Relaxed structures: Im-3m Ta(100) on R-3c InF3(11-20)

8 cells of Ta(100) on 2 of InF3(11-20), with [02-1] along [2-201]; the film is strained by +4.4% and −4.0% in the plane and +0.2% along its normal. The learned potential PET-MAD placed the film on the substrate, for up to three pairs of terminations. DFT then relaxed up to 6 Å on each side of the interface, with the rest of the substrate held and the rest of the film rigid, and the same atoms of each slab alone.

The interface (F96In32Ta56), relaxed in r2SCAN+rVV10:
184
Lattice="1.2503 7.5689 0 -11.4923 0 0 0 0 46.08" pbc="T T F"
F -7.961 0.506 6.975
F -2.215 0.506 6.975
F -8.726 3.134 7.091
F -2.98 3.134 7.091
F -7.684 5.659 8.142
F -1.938 5.659 8.142
In -8.167 3.781 8.819
In -2.421 3.781 8.819
In -7.203 7.566 8.766
In -1.457 7.566 8.766
F -8.274 1.873 9.676
F -2.528 1.873 9.676
F -9.9 4.413 9.743
F -4.154 4.413 9.743
F -5.463 6.965 9.707
F 0.283 6.965 9.707
F -6.917 4.265 10.401
F -1.17 4.265 10.401
F -8.457 7.103 10.353
F -2.711 7.103 10.353
F -11.173 1.905 10.6
F -5.427 1.905 10.6
In -11.457 0.006 11.398
In -5.71 0.006 11.398
In -5.159 3.791 11.427
In 0.587 3.791 11.427
F -4.81 5.687 12.191
F 0.936 5.687 12.191
F -7.508 0.559 12.297
F -1.762 0.559 12.297
F -9.092 3.23 12.29
F -3.346 3.23 12.29
F -10.377 0.599 13.052
F -4.631 0.599 13.052
F -6.223 3.182 13.081
F -0.477 3.182 13.081
F -7.681 5.677 13.167
F -1.935 5.677 13.167
In -8.619 0 13.973
In -2.873 0 13.973
In -7.994 3.784 13.973
In -2.248 3.784 13.973
F -8.307 1.892 14.778
F -2.561 1.892 14.778
F -9.787 4.384 14.841
F -4.041 4.384 14.841
F -5.576 6.969 14.841
F 0.17 6.969 14.841
F -6.914 4.384 15.646
F -1.168 4.384 15.646
F -8.449 6.969 15.646
F -2.703 6.969 15.646
F -5.434 1.892 15.708
F 0.313 1.892 15.708
In -5.746 0 16.514
In 0 0 16.514
In -5.121 3.784 16.514
In 0.625 3.784 16.514
F -4.808 5.677 17.32
F 0.938 5.677 17.32
F -7.539 0.6 17.382
F -1.793 0.6 17.382
F -9.074 3.185 17.382
F -3.328 3.185 17.382
F -10.412 0.6 18.187
F -4.666 0.6 18.187
F -6.201 3.185 18.187
F -0.455 3.185 18.187
F -7.681 5.677 18.25
F -1.935 5.677 18.25
In -8.619 0 19.055
In -2.873 0 19.055
In -7.994 3.784 19.055
In -2.248 3.784 19.055
F -8.307 1.892 19.861
F -2.561 1.892 19.861
F -9.787 4.384 19.923
F -4.041 4.384 19.923
F -5.576 6.969 19.923
F 0.17 6.969 19.923
F -6.914 4.384 20.729
F -1.168 4.384 20.729
F -8.449 6.969 20.729
F -2.703 6.969 20.729
F -5.434 1.892 20.791
F 0.313 1.892 20.791
In -5.746 0 21.597
In 0 0 21.597
In -5.121 3.784 21.597
In 0.625 3.784 21.597
F -4.77 5.668 22.409
F 0.902 5.686 22.399
F -1.755 0.662 22.481
F -3.345 3.236 22.502
F -7.478 0.511 22.615
F -9.135 3.241 22.616
F -10.313 0.545 23.225
F -4.612 0.667 23.181
F -6.262 3.175 23.205
F -0.524 3.23 23.236
F -1.973 5.877 23.334
F -7.631 5.581 23.466
In -2.271 3.981 24.096
In -2.874 0.196 24.165
In -7.958 3.7 24.287
In -7.351 7.473 24.258
F -2.572 2.101 24.99
F -8.377 1.808 25.065
F 0.22 7.433 25.06
F -3.936 4.454 25.244
F -9.742 4.159 25.305
F -5.418 1.787 25.351
F -5.652 6.982 25.382
F -0.986 4.656 25.555
F -8.65 6.802 25.716
F -6.726 4.223 25.874
F -2.529 7.087 25.923
In -4.965 3.33 26.707
In -5.59 0.227 26.819
In 0.406 3.755 26.883
In 1.07 6.864 26.852
F -10.554 1.205 27.496
F -1.919 1.18 27.789
F -2.321 3.791 27.773
F -4.805 5.604 27.778
F -7.201 2.511 27.906
F -8.854 4.572 27.913
F -7.185 7.298 27.911
Ta -1.095 2.664 29.226
Ta -9.735 0.673 29.339
Ta -5.525 1.856 29.298
Ta -3.589 4.428 29.285
Ta -1.372 7.549 29.336
Ta -10.411 5.374 29.367
Ta -6.026 6.464 29.431
Ta -7.993 3.556 29.472
Ta -0.538 0.265 30.948
Ta -1.265 5.025 30.883
Ta -3.743 6.941 30.898
Ta -3.19 2.164 30.95
Ta -10.239 3.054 30.965
Ta -5.745 4.084 31.014
Ta -7.612 1.2 31.067
Ta -8.266 5.964 31.053
Ta -9.876 0.763 32.626
Ta -5.371 1.697 32.63
Ta -0.943 2.657 32.581
Ta -3.464 4.558 32.575
Ta -10.535 5.47 32.609
Ta -6.003 6.424 32.632
Ta -1.565 7.37 32.563
Ta -7.969 3.585 32.656
Ta -0.593 0.284 34.272
Ta -7.62 1.23 34.272
Ta -3.154 2.176 34.272
Ta -10.18 3.122 34.272
Ta -5.714 4.068 34.272
Ta -1.248 5.014 34.272
Ta -8.275 5.961 34.272
Ta -3.809 6.907 34.272
Ta -9.852 0.757 35.94
Ta -5.387 1.703 35.94
Ta -0.921 2.649 35.94
Ta -7.947 3.595 35.94
Ta -3.481 4.541 35.94
Ta -10.508 5.487 35.94
Ta -6.042 6.433 35.94
Ta -1.576 7.38 35.94
Ta -0.596 0.282 37.614
Ta -7.622 1.228 37.614
Ta -3.156 2.174 37.614
Ta -10.182 3.12 37.614
Ta -5.716 4.066 37.614
Ta -1.251 5.012 37.614
Ta -8.277 5.959 37.614
Ta -3.811 6.905 37.614
Ta -9.856 0.755 39.061
Ta -5.39 1.701 39.061
Ta -0.924 2.648 39.061
Ta -7.951 3.594 39.061
Ta -3.485 4.54 39.061
Ta -10.511 5.486 39.061
Ta -6.045 6.432 39.061
Ta -1.58 7.378 39.061

The strained slab of Im-3m Ta(100) alone (Ta56), relaxed in r2SCAN+rVV10:
56
Lattice="1.2503 7.5689 0 -11.4923 0 0 0 0 23.04" pbc="T T F"
Ta -9.857 0.756 6.715
Ta -5.391 1.702 6.715
Ta -0.925 2.648 6.715
Ta -7.952 3.595 6.715
Ta -3.486 4.541 6.715
Ta -10.512 5.487 6.715
Ta -6.046 6.433 6.715
Ta -1.581 7.379 6.715
Ta -0.598 0.283 8.179
Ta -7.624 1.229 8.179
Ta -3.158 2.175 8.179
Ta -10.184 3.121 8.179
Ta -5.719 4.068 8.179
Ta -1.253 5.014 8.179
Ta -8.279 5.96 8.179
Ta -3.813 6.906 8.179
Ta -9.856 0.756 9.836
Ta -5.39 1.702 9.836
Ta -0.925 2.648 9.836
Ta -7.951 3.594 9.836
Ta -3.485 4.54 9.836
Ta -10.511 5.486 9.836
Ta -6.045 6.433 9.836
Ta -1.58 7.379 9.836
Ta -0.596 0.282 11.517
Ta -7.622 1.229 11.517
Ta -3.157 2.175 11.517
Ta -10.183 3.121 11.517
Ta -5.717 4.067 11.517
Ta -1.251 5.013 11.517
Ta -8.278 5.959 11.517
Ta -3.812 6.905 11.517
Ta -9.855 0.755 13.185
Ta -5.389 1.701 13.185
Ta -0.924 2.647 13.185
Ta -7.95 3.594 13.185
Ta -3.484 4.54 13.185
Ta -10.511 5.486 13.185
Ta -6.045 6.432 13.185
Ta -1.579 7.378 13.185
Ta -0.598 0.28 14.859
Ta -7.625 1.227 14.859
Ta -3.159 2.173 14.859
Ta -10.185 3.119 14.859
Ta -5.719 4.065 14.859
Ta -1.254 5.011 14.859
Ta -8.28 5.957 14.859
Ta -3.814 6.903 14.859
Ta -9.859 0.754 16.306
Ta -5.393 1.7 16.306
Ta -0.927 2.646 16.306
Ta -7.954 3.592 16.306
Ta -3.488 4.538 16.306
Ta -10.514 5.485 16.306
Ta -6.048 6.431 16.306
Ta -1.582 7.377 16.306
